Relaxed point defects in Pr3Pd6Mg2 (Im-3m)

Each is one defect in a periodic cell, named by the atoms that it adds and removes. Nearby atoms may have rearranged, and its site needn't be the most stable one. Unless it was free, the lattice is the bulk crystal's, which may come from another functional.

One interstitial H atom (HMg4Pd12Pr6, net moment 1.4 μB), relaxed in r2SCAN with the lattice free:
23
Lattice="4.8718 4.8581 -4.8718 9.7298 9.7298 0 0 -9.7298 9.7298" pbc="T T T"
Pr 9.759 9.7 -2.88
Pd 4.859 1.611 -1.606
Pd 8.118 4.871 -1.606
H 10.933 8.526 -1.211
Pd 6.472 3.257 0.003
Pr 9.759 6.857 -0.037
Pr 12.602 9.7 -0.037
Pd 4.859 -1.599 1.604
Pd 4.834 1.568 1.561
Pd 8.162 4.895 1.561
Pd 11.328 4.871 1.604
Mg 2.437 -2.438 2.436
Mg 7.255 2.474 2.467
Pd 6.472 0.01 3.25
Pd 9.719 3.257 3.25
Pr 1.907 -4.855 4.868
Pr 4.855 -1.907 4.868
Pd 8.118 -1.599 4.864
Pd 8.162 1.568 4.888
Pd 11.328 1.611 4.864
Mg 2.437 -7.286 7.285
Mg 7.286 -2.438 7.285
Pr 4.855 -4.855 7.815
